Relaxed crystal structures

CrTiO4 (Pmn21), relaxed in r2SCAN+U:
{"group": "Pmn2_1", "cell": {"a": 2.941, "b": 9.051, "c": 4.504}, "sites": [["Cr", "2a", 0, 0.8807, 0], ["Ti", "2a", 0, 0.3705, -0.0024], ["O", "2a", 0, 0.0253, 0.3019], ["O", "2a", 0, 0.7293, 0.6995], ["O", "2a", 0, 0.5306, 0.3017], ["O", "2a", 0, 0.2159, 0.6908]]}

CrTiO4 (Pmmm), relaxed in r2SCAN+U:
{"group": "Pmmm", "cell": {"a": 6.396, "b": 6.414, "c": 2.936}, "sites": [["Cr", "1a", 0, 0, 0], ["Cr", "1d", 0.5, 0, 0.5], ["Ti", "1f", 0.5, 0.5, 0], ["Ti", "1g", 0, 0.5, 0.5], ["O", "2i", 0.3046, 0, 0], ["O", "2k", 0.195, 0.5, 0], ["O", "2n", 0, 0.1903, 0.5], ["O", "2p", 0.5, 0.3017, 0.5]]}

CrTiO4 (Pmn21), relaxed in r2SCAN:
{"group": "Pmn2_1", "cell": {"a": 2.929, "b": 9.038, "c": 4.499}, "sites": [["Cr", "2a", 0, 0.8812, 0], ["Ti", "2a", 0, 0.3702, -0.0032], ["O", "2a", 0, 0.0251, 0.3017], ["O", "2a", 0, 0.7298, 0.7001], ["O", "2a", 0, 0.5308, 0.3013], ["O", "2a", 0, 0.2155, 0.69]]}
